Relaxed structures from a DFT study of cyclo[CH2CH2CH2CH2CH2CH] adsorbed on Ru/Si-terminated CsCl-type RuSi(110)

They can include metastable forms and reference structures, such as a clean host or a free molecule. Learned potentials proposed many of the starting structures, and made any amorphous part.

A slab (C6H11Ru32Si32), relaxed in rev-vdW-DF2 with the first 32 atoms held:
81
Lattice="10.1525 0 0 -3.3842 9.5719 0 0 0 25" pbc="T T F"
Ru 0.846 1.196 6
Si 3.384 1.196 6
Ru 5.922 1.196 6
Si 8.46 1.196 6
Si 0 3.59 6
Ru 2.538 3.59 6
Si 5.076 3.59 6
Ru 7.614 3.59 6
Ru -0.846 5.982 6
Si 1.692 5.982 6
Ru 4.23 5.982 6
Si 6.768 5.982 6
Si -1.692 8.375 6
Ru 0.846 8.375 6
Si 3.384 8.375 6
Ru 5.922 8.375 6
Si 0 0 8.072
Ru 2.538 0 8.072
Si 5.076 0 8.072
Ru 7.614 0 8.072
Ru -0.846 2.393 8.072
Si 1.692 2.393 8.072
Ru 4.23 2.393 8.072
Si 6.768 2.393 8.072
Si -1.692 4.786 8.072
Ru 0.846 4.786 8.072
Si 3.384 4.786 8.072
Ru 5.922 4.786 8.072
Ru -2.538 7.179 8.072
Si 0 7.179 8.072
Ru 2.538 7.179 8.072
Si 5.076 7.179 8.072
Ru 0.844 1.194 10.096
Ru 5.948 1.179 10.107
Ru 2.538 3.59 10.086
Ru 7.615 3.586 10.095
Ru -0.846 5.983 10.086
Ru 4.232 5.985 10.097
Ru 0.85 8.376 10.095
Ru 5.893 8.396 10.107
Si 3.381 1.195 10.182
Si 8.468 1.208 10.206
Si 0.002 3.592 10.179
Si 5.077 3.592 10.182
Si 1.69 5.979 10.179
Si 6.768 5.979 10.182
Si -1.689 8.376 10.182
Si 3.375 8.364 10.206
Ru -0.828 2.409 12.133
Ru 4.223 2.398 12.117
Ru 0.844 4.786 12.123
Ru 5.928 4.781 12.135
Ru 2.528 7.156 12.133
Ru 7.611 7.181 12.116
Ru -0.84 9.568 12.134
Si 5.077 0.015 12.236
Ru 7.609 0.002 12.248
Si 6.755 2.387 12.238
Si 5.085 7.171 12.235
Si -3.374 9.566 12.236
Si 1.701 2.397 12.277
Si -1.69 4.798 12.277
Si 3.382 4.775 12.277
Si -0.011 7.172 12.277
C 4.363 9.468 14.467
H 5.253 8.837 14.646
H 8.872 1.76 14.681
H 2.978 7.785 14.664
H 7.135 1.915 14.992
H 2.253 9.37 14.983
C 8.005 1.246 15.143
C 3.172 8.771 15.134
C 3.407 8.589 16.642
C 8.247 1.075 16.651
H 9.17 0.486 16.802
H 4.269 7.913 16.793
H 8.418 2.061 17.114
H 2.532 8.097 17.097
H 6.17 0.998 17.241
C 7.07 0.361 17.319
H 7.265 0.218 18.394

A slab (C6H11Ru32Si32), relaxed in rev-vdW-DF2 with the first 32 atoms held:
81
Lattice="10.1525 0 0 -3.3842 9.5719 0 0 0 25" pbc="T T F"
Ru 0.846 1.196 6
Si 3.384 1.196 6
Ru 5.922 1.196 6
Si 8.46 1.196 6
Si 0 3.59 6
Ru 2.538 3.59 6
Si 5.076 3.59 6
Ru 7.614 3.59 6
Ru -0.846 5.982 6
Si 1.692 5.982 6
Ru 4.23 5.982 6
Si 6.768 5.982 6
Si -1.692 8.375 6
Ru 0.846 8.375 6
Si 3.384 8.375 6
Ru 5.922 8.375 6
Si 0 0 8.072
Ru 2.538 0 8.072
Si 5.076 0 8.072
Ru 7.614 0 8.072
Ru -0.846 2.393 8.072
Si 1.692 2.393 8.072
Ru 4.23 2.393 8.072
Si 6.768 2.393 8.072
Si -1.692 4.786 8.072
Ru 0.846 4.786 8.072
Si 3.384 4.786 8.072
Ru 5.922 4.786 8.072
Ru -2.538 7.179 8.072
Si 0 7.179 8.072
Ru 2.538 7.179 8.072
Si 5.076 7.179 8.072
Ru 0.853 1.226 10.057
Ru 5.936 1.19 10.099
Ru 2.544 3.595 10.094
Ru 7.625 3.579 10.099
Ru -0.846 5.984 10.086
Ru 4.227 5.975 10.094
Ru 0.845 8.375 10.086
Ru 5.897 8.359 10.056
Si 3.382 1.198 10.174
Si 8.493 1.173 10.2
Si 0.004 3.589 10.188
Si 5.066 3.597 10.188
Si 1.697 5.979 10.175
Si 6.766 5.985 10.174
Si -1.723 8.397 10.198
Si 3.386 8.371 10.188
Ru 2.52 0.015 12.12
Ru 4.226 2.381 12.128
Ru 0.849 4.792 12.124
Ru 5.933 4.794 12.128
Ru 2.533 7.173 12.124
Ru 7.594 7.191 12.12
Ru -0.834 2.373 12.157
Si 1.672 2.359 12.249
Si 6.739 2.413 12.181
Si 0.002 7.177 12.229
Si 5.101 7.208 12.249
Ru 4.254 9.567 12.157
Si -1.687 4.806 12.26
Si 3.39 4.782 12.278
Si 1.675 9.561 12.26
Si -3.35 9.549 12.883
H 7.484 0.2 14.22
H 9.077 2.452 14.222
C -3.311 9.52 14.861
H 1.179 1.827 15.06
H 5.438 7.853 15.059
H -2.423 8.892 15.059
C 7.745 0.147 15.324
C 9.214 2.223 15.325
C 0.287 1.333 15.482
C 5.607 8.858 15.482
H 7.055 2.193 15.578
C 7.931 1.573 15.837
H -0.783 3.214 15.779
H 3.476 9.242 15.778
H 0.49 1.202 16.564
H 5.797 8.71 16.564
H 7.973 1.542 16.942

A slab (C6H11Ru32Si32), relaxed in rev-vdW-DF2 with the first 32 atoms held:
81
Lattice="10.1525 0 0 -3.3842 9.5719 0 0 0 25" pbc="T T F"
Ru 0.846 1.196 6
Si 3.384 1.196 6
Ru 5.922 1.196 6
Si 8.46 1.196 6
Si 0 3.59 6
Ru 2.538 3.59 6
Si 5.076 3.59 6
Ru 7.614 3.59 6
Ru -0.846 5.982 6
Si 1.692 5.982 6
Ru 4.23 5.982 6
Si 6.768 5.982 6
Si -1.692 8.375 6
Ru 0.846 8.375 6
Si 3.384 8.375 6
Ru 5.922 8.375 6
Si 0 0 8.072
Ru 2.538 0 8.072
Si 5.076 0 8.072
Ru 7.614 0 8.072
Ru -0.846 2.393 8.072
Si 1.692 2.393 8.072
Ru 4.23 2.393 8.072
Si 6.768 2.393 8.072
Si -1.692 4.786 8.072
Ru 0.846 4.786 8.072
Si 3.384 4.786 8.072
Ru 5.922 4.786 8.072
Ru -2.538 7.179 8.072
Si 0 7.179 8.072
Ru 2.538 7.179 8.072
Si 5.076 7.179 8.072
Ru 4.212 5.956 10.047
Ru 5.939 8.401 10.047
Ru 0.851 1.203 10.096
Ru 5.918 1.195 10.088
Ru 2.531 3.58 10.093
Ru 7.619 3.586 10.086
Ru -0.845 5.977 10.087
Ru 0.842 8.379 10.087
Si 3.377 1.202 10.188
Si 8.463 1.195 10.179
Si 0.007 3.585 10.188
Si 5.074 3.591 10.178
Si 1.695 5.982 10.179
Si 6.74 6.003 10.195
Si -1.695 8.377 10.18
Si 3.413 8.355 10.198
Ru 4.234 2.406 12.129
Ru 9.303 2.386 12.13
Ru 0.856 4.795 12.13
Ru 5.918 4.798 12.121
Ru 2.55 7.174 12.124
Ru 7.598 7.182 12.122
Ru -0.853 9.566 12.131
Ru 4.243 9.562 12.124
Si 5.063 0.011 12.22
Si -1.675 4.779 12.227
Si 1.694 2.395 12.256
Si 6.77 2.393 12.271
Si 3.431 4.854 12.279
Si -0.003 7.178 12.276
Si 6.73 9.516 12.27
Si 5.06 7.159 12.909
C 5.132 7.214 14.85
H 4.214 9.19 14.993
H 5.772 5.139 15.078
H 6.15 7.604 15.056
H 4.026 5.388 15.234
H 3.085 7.841 15.168
C 4.103 8.184 15.443
C 5.01 5.826 15.491
C 5.138 5.909 17.018
C 4.225 8.265 16.969
H 5.205 8.707 17.228
H 6.156 6.253 17.276
H 3.094 6.481 17.426
H 3.455 8.943 17.372
H 5.02 4.906 17.458
C 4.11 6.878 17.607
H 4.232 6.948 18.7

A slab (C6H11Ru32Si32), relaxed in rev-vdW-DF2 with the first 32 atoms held:
81
Lattice="10.1525 0 0 -3.3842 9.5719 0 0 0 25" pbc="T T F"
Ru 0.846 1.196 6
Si 3.384 1.196 6
Ru 5.922 1.196 6
Si 8.46 1.196 6
Si 0 3.59 6
Ru 2.538 3.59 6
Si 5.076 3.59 6
Ru 7.614 3.59 6
Ru -0.846 5.982 6
Si 1.692 5.982 6
Ru 4.23 5.982 6
Si 6.768 5.982 6
Si -1.692 8.375 6
Ru 0.846 8.375 6
Si 3.384 8.375 6
Ru 5.922 8.375 6
Si 0 0 8.072
Ru 2.538 0 8.072
Si 5.076 0 8.072
Ru 7.614 0 8.072
Ru -0.846 2.393 8.072
Si 1.692 2.393 8.072
Ru 4.23 2.393 8.072
Si 6.768 2.393 8.072
Si -1.692 4.786 8.072
Ru 0.846 4.786 8.072
Si 3.384 4.786 8.072
Ru 5.922 4.786 8.072
Ru -2.538 7.179 8.072
Si 0 7.179 8.072
Ru 2.538 7.179 8.072
Si 5.076 7.179 8.072
Ru 0.821 1.217 10.108
Ru 5.933 1.193 10.099
Ru 2.537 3.588 10.092
Ru 7.648 3.567 10.113
Ru -0.849 5.98 10.091
Ru 4.232 5.985 10.086
Ru 0.847 8.377 10.084
Ru 5.913 8.386 10.101
Si 3.387 1.199 10.177
Si 8.456 1.185 10.214
Si 0.005 3.593 10.218
Si 5.071 3.591 10.184
Si 1.692 5.982 10.17
Si 6.768 5.985 10.177
Si -1.692 8.371 10.182
Si 3.381 8.37 10.186
Ru 2.543 0.007 12.112
Ru 4.229 2.385 12.13
Ru 0.858 4.81 12.126
Ru 5.927 4.794 12.115
Ru 2.529 7.166 12.119
Ru 7.604 7.175 12.126
Si 0.013 0.007 12.225
Si 1.696 2.4 12.247
Si 6.763 2.409 12.209
Si -1.693 4.793 12.242
Ru 4.215 9.557 12.161
Ru 9.307 2.372 12.273
Si 3.398 4.781 12.283
Si -0.009 7.191 12.273
Si 5.064 7.162 12.275
Si 1.675 9.557 12.266
H 7.583 0.267 14.315
C -0.839 2.496 14.549
H -0.625 3.571 14.643
H 6.847 9.28 14.595
H 7.139 2.751 14.736
H 1.248 1.874 14.859
C 7.968 2.206 15.219
C 7.655 0.722 15.349
C 0.254 1.744 15.321
C -0.019 0.259 15.551
H 6.66 0.56 15.795
H 5.16 8.472 16.138
C 5.359 9.556 16.127
H -2.623 9.404 16.203
H 0.325 2.231 16.318
H 8.021 2.612 16.253
H 8.707 0.322 17.179

A slab (C6H11Ru32Si32), relaxed in rev-vdW-DF2 with the first 32 atoms held:
81
Lattice="10.1525 0 0 -3.3842 9.5719 0 0 0 25" pbc="T T F"
Ru 0.846 1.196 6
Si 3.384 1.196 6
Ru 5.922 1.196 6
Si 8.46 1.196 6
Si 0 3.59 6
Ru 2.538 3.59 6
Si 5.076 3.59 6
Ru 7.614 3.59 6
Ru -0.846 5.982 6
Si 1.692 5.982 6
Ru 4.23 5.982 6
Si 6.768 5.982 6
Si -1.692 8.375 6
Ru 0.846 8.375 6
Si 3.384 8.375 6
Ru 5.922 8.375 6
Si 0 0 8.072
Ru 2.538 0 8.072
Si 5.076 0 8.072
Ru 7.614 0 8.072
Ru -0.846 2.393 8.072
Si 1.692 2.393 8.072
Ru 4.23 2.393 8.072
Si 6.768 2.393 8.072
Si -1.692 4.786 8.072
Ru 0.846 4.786 8.072
Si 3.384 4.786 8.072
Ru 5.922 4.786 8.072
Ru -2.538 7.179 8.072
Si 0 7.179 8.072
Ru 2.538 7.179 8.072
Si 5.076 7.179 8.072
Ru 0.845 1.2 10.094
Ru 5.923 1.195 10.084
Ru 2.514 3.606 10.107
Ru 7.617 3.592 10.096
Ru -0.813 5.958 10.112
Ru 4.225 5.982 10.094
Ru 0.844 8.372 10.095
Ru 5.922 8.375 10.086
Si 3.383 1.192 10.178
Si 8.46 1.195 10.178
Si -0.002 3.58 10.212
Si 5.082 3.593 10.178
Si 1.701 5.988 10.213
Si 6.765 5.984 10.181
Si -1.694 8.38 10.181
Si 3.387 8.379 10.178
Ru 2.53 0.008 12.132
Ru 7.618 0.003 12.122
Ru 4.238 2.389 12.109
Ru 9.289 2.379 12.134
Ru 5.914 4.794 12.131
Ru -2.533 7.176 12.115
Ru 2.548 7.207 12.134
Si 1.7 2.408 12.239
Si 3.375 4.774 12.236
Si 8.444 4.787 12.23
Si -0.008 7.197 12.224
Si 5.08 0.013 12.274
Si 6.76 2.389 12.275
Ru 0.856 4.787 12.268
Si 5.087 7.188 12.283
Si 6.767 9.561 12.284
C 0.608 4.995 14.508
H -0.299 5.619 14.54
H 1.991 2.455 14.741
H -0.443 3.083 14.709
H 3.486 4.627 14.72
H 2.024 6.664 14.651
C 1.715 5.773 15.235
C 0.289 3.699 15.267
C 1.508 2.865 15.65
C 2.934 4.944 15.626
H 1.192 1.989 16.241
H -0.224 3.992 16.209
H 3.64 5.566 16.201
H 1.268 6.175 16.172
C 2.541 3.694 16.417
H 3.433 3.086 16.636
H 2.115 3.997 17.391
